Relaxed structures from a DFT study of interstitial H in amorphous In-Ga oxide (In:Ga = 1:5)

They can include metastable forms and reference structures, such as a clean host or a free molecule. Learned potentials proposed many of the starting structures, and made any amorphous part.

A periodic cell (Ga60HIn12O108, charge +1), relaxed in r2SCAN:
181
Lattice="13.0567 0 0 0 13.0567 0 0 0 13.0567" pbc="T T T"
O 4.99 10.731 0.029
Ga 11.401 1.12 0.116
O 12.474 10.319 0.172
O 12.613 2.526 0.29
Ga 9.64 5.316 0.43
In 1.016 11.613 0.396
O 1.778 0.524 0.573
O 6.117 5.632 0.569
Ga 6.321 1.296 0.749
O 4.569 0.472 0.844
Ga 12.246 4.235 0.854
O 12.985 7.55 0.887
Ga 2.37 4.085 1.135
O 9.948 8.506 1.073
O 3.466 5.546 1.18
In 6.54 10.054 1.188
O 0.733 4.935 1.511
Ga 9.546 11.84 1.491
O 10.752 0.3 1.614
Ga 3.161 8.856 1.55
Ga 3.044 1.073 1.75
O 2.241 10.395 1.731
O 10.71 4.416 1.836
O 4.95 8.537 1.772
In 11.707 9.284 1.846
O 8.718 6.113 1.94
O 7.758 11.813 2.062
Ga 6.886 5.414 2.209
O 3.011 2.796 2.289
Ga 0.602 6.735 2.363
O 6.682 1.399 2.523
Ga 8.928 7.885 2.513
O 2.268 7.589 2.595
O 10.652 10.955 2.642
O 0.25 11.799 2.604
O 7.404 8.908 2.705
O 7.707 3.868 2.82
Ga 3.389 6.153 2.912
Ga 11.707 12.565 3.111
O 5.174 4.405 3.302
Ga 1.201 10.373 3.287
O 2.663 0.302 3.431
Ga 5.793 8.103 3.4
O 0.021 8.899 3.373
Ga 7.108 12.851 3.421
In 9.573 4.443 3.544
O 12.646 1.262 3.656
Ga 6.331 2.907 3.666
O 2.345 4.893 3.704
O 6.744 6.515 3.688
O 10.225 7.977 3.774
O 5.475 12.045 3.765
O 13.033 6.226 4.018
Ga 3.476 3.428 4.157
O 4.298 6.921 4.267
Ga 4.262 0.273 4.378
Ga 1.254 1.106 4.408
O 4.762 2.012 4.423
O 4.913 9.242 4.526
O 9.756 2.582 4.584
O 2.296 10.28 4.7
O 10.764 12.939 4.686
Ga 0.828 4.537 4.77
Ga 11.421 1.861 4.926
Ga 5.467 5.55 4.878
O 7.674 0.516 5.03
O 1.823 2.771 4.951
O 12.142 3.831 4.998
Ga 12.875 7.832 5.028
Ga 5.089 10.861 5.329
Ga 3.273 8.61 5.395
Ga 10.04 8.784 5.369
O 6.915 3.254 5.469
O 9.573 5.34 5.465
Ga 8.383 2.144 5.718
O 1.539 7.862 5.746
O 9.179 10.358 5.71
O 4.334 4.322 5.756
O 11.816 9.2 5.796
O 1.027 0.05 5.938
Ga 10.061 11.959 6.034
O 4.177 12.468 5.967
Ga 11.287 4.971 6.232
O 6.686 10.86 6.226
O 6.465 6.262 6.307
O 1.566 4.947 6.505
In 2.24 11.458 6.488
Ga 8.31 6.119 6.61
O 12.047 6.643 6.568
O 8.792 7.948 6.588
O 3.829 9.981 6.633
Ga 5.287 3.006 6.7
O 11.545 1.445 6.752
O 3.689 7.289 6.906
In 6.9 12.798 6.918
Ga 7.832 9.596 7.02
Ga 1.949 6.659 7.068
O 3.605 2.278 7.279
O 8.928 12.788 7.298
Ga 0.118 0.773 7.38
Ga 2.271 3.492 7.421
Ga 12.173 10.064 7.431
O 6.101 1.51 7.527
O 8.904 2.474 7.511
Ga 5.415 7.231 7.459
O 11.134 11.559 7.535
O 0.881 10.338 7.675
O 0.809 2.464 7.843
O 11.302 4.235 7.866
O 6.261 8.82 7.947
Ga 10.734 2.543 8.077
O 8.333 5.178 8.207
O 5.897 3.964 8.283
Ga 12.101 7.032 8.405
In 4.257 0.729 8.538
In 4.551 10.292 8.49
O 3.029 12.094 8.459
O 5.707 12.091 8.549
Ga 7.645 3.376 8.565
O 0.92 6.741 8.647
O 11.39 8.765 8.553
O 8.8 10.177 8.567
Ga 9.517 11.905 8.806
O 0.379 12.953 8.941
O 2.576 4.28 9.217
O 5.437 6.737 9.215
Ga 9.756 8.889 9.478
O 11.644 1.849 9.573
Ga 0.242 2.669 9.571
In 1.572 11.075 9.598
Ga 5.441 4.981 9.737
O 10.946 6.449 9.728
O 3.06 9.58 9.774
Ga 1.474 5.578 9.996
O 8.21 7.903 9.956
In 8.788 5.895 10.136
Ga 6.365 8.191 10.099
O 8.032 12.374 10.111
O 4.514 2.096 10.178
O 7.619 2.381 10.227
Ga 6.387 11.735 10.249
O 9.87 4 10.343
O 0.037 4.388 10.277
O 5.792 10.007 10.311
O 10.43 12.438 10.281
Ga 12.183 12.88 10.285
O 1.587 1.973 10.624
O 12.826 11.067 10.563
Ga 11.424 4.949 10.704
Ga 3.152 3.208 10.837
O 6.982 4.988 10.777
Ga 6.087 1.609 11.127
O 0.136 8.264 11.097
O 5.212 12.871 11.117
O 4.358 4.673 11.189
O 10.349 9.216 11.203
Ga 9.008 2.834 11.452
Ga 12.147 9.671 11.511
O 1.993 6.127 11.644
O 5.304 7.855 11.634
In 3.968 9.531 11.621
Ga 8.993 12.869 11.621
O 2.619 11.466 11.948
O 12.704 0.322 12.063
O 9.937 1.401 12.09
O 9.079 6.56 12.184
O 7.341 0.672 12.407
Ga 1.054 1.74 12.406
Ga 1.048 7.537 12.44
Ga 9.245 8.351 12.437
Ga 6.712 4.362 12.49
O 11.348 5.093 12.538
In 4.164 6.359 12.473
O 2.381 3.142 12.628
O 7.813 9.56 12.603
H 8.403 10.415 12.585
Ga 4.171 12.3 12.559
O 5.834 2.731 12.689
O 9.347 11.531 12.79
O 8.498 3.892 12.896
O 2.794 8.257 12.884

A periodic cell (Ga60HIn12O108, charge +1), relaxed in HSE06:
181
Lattice="13.0567 0 0 0 13.0567 0 0 0 13.0567" pbc="T T T"
O 5.042 10.726 0.021
Ga 11.394 1.124 0.113
O 12.518 10.329 0.17
O 12.602 2.526 0.305
Ga 9.634 5.318 0.436
In 1.067 11.599 0.435
O 1.758 0.53 0.578
O 6.109 5.626 0.566
Ga 6.325 1.307 0.749
O 4.572 0.481 0.854
Ga 12.232 4.228 0.872
O 13.004 7.557 0.889
Ga 2.366 4.092 1.122
O 9.979 8.493 1.086
O 3.459 5.554 1.163
In 6.561 10.048 1.197
O 0.726 4.933 1.505
Ga 9.55 11.849 1.489
O 10.758 0.299 1.612
Ga 3.164 8.842 1.556
Ga 3.037 1.088 1.735
O 4.952 8.561 1.79
In 11.731 9.296 1.826
O 2.252 10.379 1.764
O 10.7 4.428 1.853
O 8.706 6.123 1.927
O 7.773 11.808 2.077
Ga 6.884 5.423 2.204
O 3.007 2.806 2.271
Ga 0.605 6.722 2.358
O 6.7 1.403 2.519
Ga 8.935 7.884 2.514
O 2.267 7.574 2.586
O 10.669 10.953 2.615
O 0.258 11.785 2.623
O 7.406 8.901 2.703
O 7.7 3.88 2.826
Ga 3.39 6.143 2.904
Ga 11.711 12.556 3.108
O 5.173 4.405 3.293
Ga 1.2 10.357 3.305
O 2.665 0.314 3.415
Ga 5.789 8.108 3.407
O 0.008 8.901 3.374
Ga 7.117 12.857 3.422
In 9.559 4.427 3.547
O 12.644 1.247 3.663
Ga 6.324 2.909 3.66
O 2.346 4.888 3.697
O 6.732 6.518 3.68
O 10.198 7.957 3.797
O 5.492 12.046 3.774
O 13.042 6.225 4.015
Ga 3.477 3.424 4.147
O 4.298 6.918 4.252
Ga 4.262 0.265 4.357
Ga 1.257 1.104 4.401
O 4.755 2.003 4.387
O 9.758 2.58 4.593
O 4.917 9.229 4.559
O 2.29 10.267 4.718
O 10.765 12.921 4.684
Ga 0.835 4.529 4.769
Ga 11.419 1.851 4.919
O 1.822 2.769 4.926
Ga 5.463 5.553 4.864
O 7.69 0.5 5.036
O 12.15 3.83 4.997
Ga 12.871 7.824 5.024
Ga 5.09 10.859 5.334
Ga 3.265 8.621 5.42
Ga 10.024 8.777 5.376
O 6.91 3.23 5.46
O 9.564 5.332 5.459
Ga 8.378 2.133 5.716
O 4.352 4.311 5.738
O 9.167 10.351 5.716
O 1.531 7.861 5.751
O 11.803 9.177 5.8
O 1.04 0.064 5.939
O 4.152 12.45 5.933
Ga 10.05 11.951 6.032
Ga 11.282 4.965 6.217
O 6.46 6.256 6.303
O 6.673 10.858 6.254
O 1.584 4.944 6.499
In 2.24 11.466 6.479
Ga 8.306 6.118 6.606
O 12.046 6.628 6.567
O 8.778 7.944 6.592
O 11.553 1.442 6.74
Ga 5.291 3.008 6.701
O 3.824 9.989 6.652
O 3.683 7.292 6.905
In 6.906 12.79 6.926
Ga 7.829 9.591 7.034
Ga 1.942 6.657 7.064
O 3.602 2.303 7.291
O 8.922 12.775 7.304
Ga 0.127 0.787 7.374
Ga 2.264 3.5 7.444
Ga 5.412 7.23 7.45
Ga 12.161 10.053 7.422
O 6.054 1.475 7.485
O 8.896 2.467 7.511
O 11.117 11.538 7.527
O 0.866 10.358 7.654
O 0.801 2.475 7.85
O 11.278 4.227 7.845
O 6.252 8.815 7.958
Ga 10.734 2.535 8.055
O 8.336 5.191 8.214
O 5.917 3.936 8.291
Ga 12.093 7.019 8.398
O 3.016 12.12 8.442
In 4.25 0.739 8.524
O 11.388 8.754 8.55
In 4.545 10.314 8.497
Ga 7.677 3.4 8.579
O 0.914 6.73 8.64
O 8.809 10.166 8.573
O 5.695 12.1 8.56
Ga 9.518 11.895 8.807
O 0.362 12.959 8.93
O 2.556 4.279 9.23
O 5.454 6.72 9.197
Ga 9.763 8.884 9.49
O 11.636 1.86 9.555
Ga 0.226 2.682 9.574
In 1.554 11.087 9.556
Ga 5.455 4.973 9.732
O 10.943 6.446 9.728
O 3.062 9.641 9.791
Ga 1.46 5.58 10.001
O 8.209 7.905 9.959
In 8.784 5.906 10.144
Ga 6.358 8.193 10.077
O 8.034 12.359 10.116
O 4.501 2.075 10.183
O 7.619 2.387 10.229
O 0.018 4.401 10.275
O 5.791 10.009 10.305
Ga 6.385 11.736 10.252
O 10.43 12.445 10.272
Ga 12.18 12.89 10.283
O 9.857 4.018 10.363
O 1.565 1.99 10.629
O 12.842 11.082 10.56
Ga 11.411 4.959 10.723
Ga 3.146 3.201 10.834
O 6.988 4.986 10.778
Ga 6.087 1.612 11.128
O 0.148 8.278 11.106
O 5.234 12.873 11.138
O 4.356 4.671 11.17
O 10.373 9.212 11.209
Ga 9.001 2.838 11.459
Ga 12.17 9.688 11.511
O 1.996 6.144 11.635
O 5.271 7.85 11.597
In 3.974 9.543 11.629
Ga 8.992 12.873 11.617
O 12.687 0.356 12.043
O 2.658 11.459 12.015
O 9.931 1.406 12.089
O 9.097 6.567 12.182
O 7.348 0.691 12.41
Ga 1.038 1.742 12.406
In 4.154 6.354 12.45
Ga 1.061 7.552 12.442
Ga 6.711 4.365 12.49
Ga 9.275 8.351 12.45
O 2.373 3.142 12.622
O 11.341 5.085 12.555
O 7.845 9.552 12.632
H 8.417 10.407 12.597
Ga 4.212 12.292 12.583
O 5.839 2.733 12.684
O 9.341 11.544 12.792
O 8.493 3.898 12.898
O 2.803 8.269 12.884

A periodic cell (Ga60HIn12O108, charge +1), relaxed in r2SCAN:
181
Lattice="13.0567 0 0 0 13.0567 0 0 0 13.0567" pbc="T T T"
Ga 11.367 1.077 0.04
O 5.183 10.671 0.048
O 12.551 2.482 0.234
O 12.522 10.224 0.19
Ga 9.621 5.323 0.394
In 1.058 11.557 0.413
O 1.725 0.507 0.605
O 6.081 5.588 0.599
In 7.14 10.372 0.627
O 4.541 0.464 0.884
Ga 6.199 1.405 0.861
Ga 12.189 4.168 0.852
O 12.852 7.412 0.939
O 9.859 8.681 0.921
Ga 2.338 4.032 1.196
O 3.357 5.508 1.233
Ga 2.978 8.749 1.546
O 10.784 0.294 1.575
O 0.661 4.797 1.583
Ga 9.603 11.867 1.58
Ga 3 1.044 1.779
O 10.669 4.456 1.837
O 8.656 6.187 1.841
O 4.547 7.835 1.839
O 2.271 10.382 1.776
In 11.661 9.194 1.87
O 7.308 9.028 2.242
O 7.857 11.963 2.155
O 3.047 2.771 2.33
Ga 6.827 5.54 2.267
Ga 8.833 7.97 2.318
Ga 0.528 6.561 2.384
O 6.667 1.553 2.591
O 2.064 7.552 2.64
O 10.741 10.962 2.649
O 0.305 11.851 2.592
O 7.688 4.027 2.923
Ga 3.437 6.325 2.908
Ga 5.795 8.339 3.102
Ga 11.768 12.594 3.119
Ga 1.163 10.379 3.292
O 5.177 4.583 3.381
O 13.021 8.952 3.422
O 2.677 0.325 3.486
Ga 7.117 12.978 3.455
In 9.597 4.492 3.57
O 6.628 6.767 3.649
O 10.13 8.095 3.587
O 12.662 1.288 3.667
O 2.349 4.96 3.693
O 5.476 12.209 3.747
Ga 6.324 3.057 3.762
O 12.97 6.206 4.078
Ga 3.475 3.534 4.194
O 4.845 9.417 4.2
Ga 4.281 0.391 4.425
Ga 1.272 1.152 4.43
O 4.77 2.135 4.495
O 4.067 7.006 4.516
O 9.776 2.621 4.589
O 2.244 10.259 4.704
O 10.766 12.959 4.666
Ga 0.864 4.573 4.816
Ga 11.443 1.901 4.942
O 1.844 2.809 4.989
O 12.182 3.814 5.044
Ga 5.374 5.756 4.958
O 7.695 0.615 5.065
Ga 12.962 7.83 5.055
Ga 5.139 10.904 5.215
Ga 3.294 8.617 5.3
Ga 10.039 8.756 5.27
O 9.63 5.365 5.478
O 6.933 3.328 5.555
O 9.219 10.355 5.648
Ga 8.41 2.222 5.74
O 4.315 4.403 5.806
O 1.595 7.851 5.822
O 11.796 9.135 5.771
O 1.047 0.056 5.927
Ga 10.053 11.973 6.008
O 4.236 12.525 5.985
O 6.761 10.974 6.056
Ga 11.327 4.952 6.281
O 6.477 6.276 6.355
In 2.298 11.464 6.432
O 8.821 7.936 6.504
O 3.911 9.978 6.5
O 1.586 4.958 6.562
Ga 8.32 6.1 6.613
O 12.092 6.61 6.61
Ga 5.265 3.107 6.749
O 11.538 1.412 6.759
Ga 7.836 9.62 6.893
In 6.869 12.867 6.885
Ga 2.057 6.66 7.149
O 3.757 7.299 7.222
O 3.627 2.278 7.298
O 8.909 12.767 7.311
Ga 0.119 0.747 7.363
Ga 12.167 10.045 7.362
Ga 2.264 3.479 7.45
O 11.117 11.539 7.52
O 6.197 1.634 7.633
O 8.905 2.411 7.551
Ga 5.53 7.256 7.62
O 6.257 8.933 7.647
O 0.881 10.323 7.575
O 0.817 2.415 7.869
O 11.337 4.157 7.894
Ga 10.713 2.491 8.105
O 8.315 5.054 8.145
O 5.816 4.028 8.372
Ga 12.165 7.018 8.425
In 4.616 10.157 8.413
O 3.057 12.058 8.404
In 4.242 0.709 8.544
Ga 7.492 3.192 8.535
O 11.462 8.762 8.545
O 8.797 10.141 8.507
O 5.724 12.086 8.502
O 0.96 6.729 8.702
Ga 9.479 11.835 8.766
O 0.394 12.849 8.88
O 2.528 4.232 9.262
O 5.763 6.878 9.392
Ga 9.795 8.836 9.377
In 1.591 11.003 9.469
O 11.647 1.689 9.574
Ga 0.214 2.641 9.583
O 10.945 6.412 9.677
O 3.084 9.574 9.733
Ga 5.498 5.115 9.82
O 8.307 7.836 9.817
Ga 1.447 5.543 10.045
In 8.785 5.82 10.021
O 4.441 2.037 10.222
Ga 6.397 11.691 10.176
O 8.093 12.315 10.195
O 7.557 2.289 10.269
O 9.897 3.91 10.319
O 13.054 4.345 10.281
O 5.802 9.966 10.258
O 10.546 12.099 10.322
Ga 12.296 12.836 10.28
O 1.545 1.935 10.643
O 12.976 11.016 10.646
Ga 11.399 4.947 10.706
Ga 6.602 8.265 10.66
O 7.041 4.925 10.835
H 10.521 11.225 10.774
Ga 3.14 3.227 10.858
O 0.003 8.048 11.116
O 10.395 9.384 11.098
O 5.26 12.823 11.115
Ga 6 1.599 11.172
O 4.343 4.713 11.194
Ga 8.981 2.804 11.427
Ga 12.243 9.58 11.518
In 3.895 9.525 11.636
O 1.922 6.017 11.73
O 5.128 7.85 11.751
Ga 8.684 12.862 11.858
O 12.685 0.266 12.048
O 9.853 1.267 12.025
O 9.216 6.521 12.065
O 7.606 9.023 12.138
O 2.742 11.409 12.067
Ga 9.296 8.346 12.256
Ga 1.051 1.721 12.421
Ga 6.734 4.343 12.543
O 11.342 5.037 12.535
Ga 0.944 7.408 12.495
O 7.198 0.666 12.56
In 4.129 6.321 12.606
Ga 4.311 12.223 12.629
O 5.77 2.754 12.708
O 2.37 3.111 12.658
O 8.517 3.83 12.915
O 2.597 8.296 12.856
O 9.015 11.422 12.938

A periodic cell (Ga60HIn12O108, charge +1), relaxed in HSE06:
181
Lattice="13.0567 0 0 0 13.0567 0 0 0 13.0567" pbc="T T T"
Ga 11.357 1.086 0.04
O 5.211 10.681 0.035
O 12.56 10.242 0.195
O 12.538 2.487 0.262
Ga 9.613 5.329 0.418
In 1.102 11.553 0.434
O 1.717 0.514 0.59
O 6.07 5.57 0.603
In 7.147 10.382 0.633
Ga 6.199 1.415 0.849
O 4.543 0.481 0.869
Ga 12.175 4.169 0.889
O 9.88 8.68 0.917
O 12.892 7.428 0.955
Ga 2.329 4.054 1.185
O 3.327 5.544 1.224
O 10.778 0.296 1.571
O 0.653 4.805 1.599
Ga 2.987 8.736 1.554
Ga 9.605 11.872 1.568
Ga 2.996 1.073 1.747
O 8.627 6.207 1.829
O 2.27 10.363 1.794
O 10.657 4.474 1.872
O 4.548 7.813 1.856
In 11.674 9.199 1.853
O 7.312 9.038 2.239
O 7.868 11.962 2.153
O 3.046 2.792 2.301
Ga 6.815 5.555 2.279
Ga 8.838 7.979 2.305
Ga 0.552 6.573 2.401
O 6.691 1.57 2.573
O 10.752 10.963 2.619
O 0.301 11.851 2.591
O 2.088 7.565 2.686
Ga 3.462 6.324 2.926
O 7.679 4.05 2.95
Ga 5.801 8.354 3.09
Ga 11.763 12.594 3.109
Ga 1.131 10.368 3.276
O 2.67 0.343 3.444
O 5.181 4.612 3.377
O 13.005 8.939 3.422
Ga 7.129 12.994 3.438
In 9.585 4.451 3.595
O 10.113 8.104 3.585
O 12.652 1.279 3.666
O 2.37 4.967 3.702
O 6.606 6.786 3.659
O 5.5 12.22 3.73
Ga 6.312 3.062 3.764
O 12.998 6.207 4.091
O 4.781 9.457 4.103
Ga 3.474 3.526 4.195
Ga 4.273 0.374 4.378
Ga 1.27 1.146 4.407
O 4.755 2.118 4.432
O 9.77 2.608 4.627
O 4.057 7.023 4.57
O 2.192 10.259 4.697
O 10.772 12.944 4.663
Ga 0.875 4.565 4.818
Ga 11.443 1.891 4.94
O 1.833 2.807 4.943
O 12.184 3.812 5.042
Ga 5.369 5.761 4.977
O 7.722 0.574 5.059
Ga 12.97 7.814 5.081
Ga 3.232 8.667 5.183
Ga 5.115 10.887 5.179
Ga 10.037 8.771 5.256
O 9.63 5.359 5.478
O 6.924 3.275 5.557
O 9.207 10.357 5.644
Ga 8.393 2.181 5.762
O 4.354 4.37 5.791
O 1.616 7.847 5.847
O 11.793 9.12 5.775
O 1.059 0.067 5.917
O 4.174 12.451 5.898
O 6.731 10.924 6.029
Ga 10.039 11.971 6
Ga 11.332 4.947 6.275
O 6.491 6.252 6.372
In 2.288 11.453 6.42
O 8.818 7.943 6.486
O 3.893 9.903 6.476
O 1.596 4.955 6.558
Ga 8.335 6.119 6.602
O 12.086 6.603 6.617
O 11.547 1.403 6.75
Ga 5.277 3.075 6.772
Ga 7.826 9.6 6.888
In 6.855 12.805 6.859
Ga 2.075 6.649 7.171
O 3.6 2.315 7.319
O 8.89 12.765 7.301
Ga 0.142 0.764 7.351
Ga 12.154 10.043 7.356
O 6.05 1.494 7.536
Ga 2.25 3.5 7.49
O 3.77 7.102 7.494
O 11.091 11.524 7.508
O 8.889 2.421 7.571
O 6.249 8.901 7.641
O 0.863 10.346 7.565
Ga 5.549 7.214 7.662
O 0.795 2.436 7.876
O 11.31 4.147 7.88
Ga 10.724 2.474 8.084
O 8.367 5.124 8.179
O 5.893 3.973 8.389
Ga 12.156 7.008 8.431
In 4.615 10.115 8.386
O 3.035 12.089 8.36
In 4.241 0.709 8.51
O 11.459 8.756 8.54
O 8.793 10.141 8.491
O 5.709 12.009 8.477
Ga 7.636 3.356 8.611
O 0.937 6.708 8.704
Ga 9.464 11.838 8.755
O 0.376 12.864 8.868
O 2.499 4.223 9.293
O 5.899 6.84 9.422
Ga 9.812 8.875 9.387
In 1.586 11.036 9.436
O 11.636 1.704 9.568
Ga 0.203 2.65 9.592
O 10.959 6.407 9.701
O 3.091 9.642 9.735
Ga 5.531 5.093 9.825
O 8.349 7.881 9.879
Ga 1.435 5.549 10.058
In 8.802 5.876 10.073
O 4.431 2.018 10.217
Ga 6.388 11.671 10.151
O 8.085 12.297 10.189
O 7.582 2.296 10.264
O 9.874 3.938 10.346
O 13.041 4.349 10.299
O 5.803 9.945 10.258
O 10.546 12.101 10.295
Ga 12.288 12.855 10.273
O 12.997 11.045 10.642
O 1.525 1.938 10.651
Ga 11.392 4.945 10.737
Ga 6.606 8.271 10.689
O 7.08 4.882 10.835
H 10.521 11.236 10.757
Ga 3.137 3.212 10.856
Ga 6.009 1.605 11.146
O 0.01 8.079 11.136
O 10.415 9.415 11.107
O 5.284 12.821 11.101
O 4.353 4.711 11.174
Ga 8.979 2.81 11.448
Ga 12.266 9.617 11.521
In 3.895 9.534 11.632
O 1.929 6.044 11.726
O 5.099 7.844 11.735
Ga 8.668 12.868 11.845
O 12.661 0.304 12.03
O 9.841 1.268 12.031
O 9.236 6.537 12.091
O 2.772 11.409 12.102
O 7.603 9.008 12.176
Ga 9.306 8.367 12.252
Ga 1.029 1.732 12.422
O 7.196 0.68 12.549
Ga 0.959 7.432 12.499
O 2.353 3.127 12.649
Ga 6.743 4.339 12.552
O 11.328 5.022 12.565
In 4.127 6.305 12.59
Ga 4.344 12.23 12.62
O 5.782 2.754 12.688
O 8.52 3.832 12.938
O 2.603 8.322 12.863
O 8.999 11.436 12.933

A periodic cell (Ga60HIn12O108, charge +1), relaxed in r2SCAN:
181
Lattice="13.0567 0 0 0 13.0567 0 0 0 13.0567" pbc="T T T"
O 5.162 10.662 0.032
Ga 11.38 1.124 0.07
O 12.309 10.3 0.137
H 11.588 10.953 0.129
O 12.579 2.514 0.242
Ga 9.598 5.299 0.393
In 1.062 11.649 0.376
O 1.781 0.561 0.609
O 6.061 5.549 0.588
In 7.15 10.414 0.57
Ga 6.33 1.302 0.812
Ga 12.191 4.203 0.848
O 4.593 0.449 0.89
O 9.822 8.627 0.925
O 12.874 7.5 0.964
Ga 2.334 4.066 1.195
O 3.326 5.559 1.238
Ga 2.975 8.766 1.53
O 10.777 0.331 1.6
O 0.659 4.849 1.576
Ga 9.553 11.94 1.591
O 2.182 10.373 1.711
Ga 3.071 1.088 1.773
O 10.665 4.455 1.836
O 8.632 6.173 1.839
O 4.537 7.845 1.827
In 11.532 9.098 2.008
O 7.813 12 2.134
O 7.285 9.075 2.213
O 3.063 2.814 2.325
Ga 6.798 5.534 2.265
Ga 8.753 7.951 2.316
Ga 0.547 6.603 2.396
O 0.263 11.862 2.509
O 6.695 1.549 2.569
O 10.726 10.983 2.593
O 2.076 7.605 2.684
O 7.683 4.03 2.921
Ga 3.444 6.355 2.92
Ga 5.782 8.382 3.077
Ga 11.752 12.617 3.12
Ga 1.113 10.396 3.248
O 5.194 4.621 3.371
O 12.992 8.962 3.448
O 2.67 0.352 3.465
Ga 7.1 12.992 3.473
In 9.592 4.469 3.569
O 6.632 6.815 3.618
O 10.089 8.129 3.57
O 12.656 1.29 3.674
Ga 6.325 3.05 3.741
O 2.353 4.989 3.698
O 5.462 12.224 3.744
O 12.971 6.225 4.079
O 4.784 9.475 4.123
Ga 3.475 3.551 4.189
Ga 4.265 0.4 4.423
Ga 1.27 1.166 4.431
O 4.767 2.142 4.457
O 4.073 7.04 4.537
O 9.776 2.61 4.596
O 2.188 10.291 4.666
O 10.772 12.944 4.681
Ga 0.867 4.583 4.821
Ga 11.444 1.899 4.963
O 1.845 2.825 4.974
O 12.185 3.822 5.038
Ga 5.377 5.774 4.956
O 7.696 0.595 5.083
Ga 12.959 7.818 5.102
Ga 3.241 8.671 5.202
Ga 5.119 10.917 5.204
Ga 10.026 8.756 5.282
O 6.931 3.31 5.541
O 9.639 5.381 5.459
O 9.206 10.357 5.631
Ga 8.408 2.203 5.748
O 4.326 4.407 5.786
O 1.609 7.861 5.832
O 11.781 9.127 5.787
O 1.027 0.07 5.928
O 6.741 10.966 6.044
Ga 10.053 11.963 6.034
O 4.193 12.512 5.964
Ga 11.328 4.959 6.272
O 6.489 6.273 6.344
In 2.273 11.472 6.424
O 8.819 7.932 6.504
O 3.877 9.956 6.462
O 1.593 4.965 6.563
Ga 8.329 6.092 6.612
O 12.097 6.619 6.613
Ga 5.279 3.107 6.738
O 11.539 1.429 6.778
Ga 7.824 9.625 6.891
In 6.895 12.839 6.925
Ga 2.074 6.664 7.165
O 3.638 2.288 7.279
O 8.921 12.745 7.329
Ga 0.11 0.744 7.386
O 3.763 7.241 7.351
Ga 12.164 10.04 7.379
O 8.915 2.411 7.549
Ga 2.275 3.486 7.453
O 11.136 11.537 7.524
O 6.201 1.618 7.626
Ga 5.543 7.226 7.633
O 6.24 8.918 7.626
O 0.873 10.342 7.589
O 0.84 2.408 7.875
O 11.338 4.182 7.888
Ga 10.718 2.516 8.129
O 8.325 5.043 8.134
O 5.83 4.023 8.355
Ga 12.161 7.009 8.439
In 4.578 10.112 8.384
O 3.002 12.112 8.377
In 4.242 0.716 8.538
Ga 7.498 3.172 8.538
O 8.808 10.147 8.472
O 5.665 12.051 8.48
O 11.473 8.766 8.588
O 0.953 6.72 8.709
Ga 9.511 11.846 8.828
O 0.331 12.884 8.939
O 2.539 4.224 9.269
O 5.792 6.847 9.404
Ga 9.748 8.835 9.356
In 1.562 11.085 9.479
O 11.658 1.77 9.606
Ga 0.248 2.639 9.592
O 10.948 6.397 9.687
O 3.041 9.628 9.729
Ga 5.504 5.085 9.82
O 8.276 7.812 9.788
In 8.777 5.802 10.017
Ga 1.458 5.539 10.051
O 8.012 12.275 10.129
O 4.487 2.038 10.214
O 7.589 2.258 10.247
O 5.761 9.928 10.237
Ga 6.34 11.66 10.165
O 9.89 3.906 10.327
O 0.015 4.342 10.3
Ga 12.164 12.852 10.307
O 10.433 12.281 10.361
Ga 6.584 8.242 10.647
O 1.576 1.927 10.658
Ga 11.402 4.922 10.703
O 12.946 11.038 10.671
O 7.045 4.87 10.827
Ga 3.172 3.208 10.857
O 0.019 8.078 11.121
O 10.334 9.259 11.087
O 5.213 12.801 11.098
Ga 6.056 1.53 11.16
O 4.355 4.697 11.202
Ga 12.131 9.559 11.305
Ga 8.984 2.778 11.432
In 3.882 9.526 11.612
O 1.922 6.038 11.734
O 5.104 7.843 11.74
Ga 8.915 12.748 11.671
O 12.693 0.231 12.116
O 9.876 1.296 12.08
O 9.153 6.478 12.068
O 7.582 9.012 12.126
O 2.712 11.433 12.061
Ga 9.254 8.293 12.261
Ga 1.073 1.754 12.431
O 7.285 0.553 12.479
Ga 6.729 4.298 12.539
O 11.338 5.066 12.535
Ga 0.946 7.428 12.496
In 4.138 6.307 12.602
Ga 4.298 12.226 12.632
O 5.834 2.677 12.699
O 2.38 3.149 12.657
O 2.584 8.323 12.847
O 8.515 3.803 12.925
O 9.078 11.406 12.947
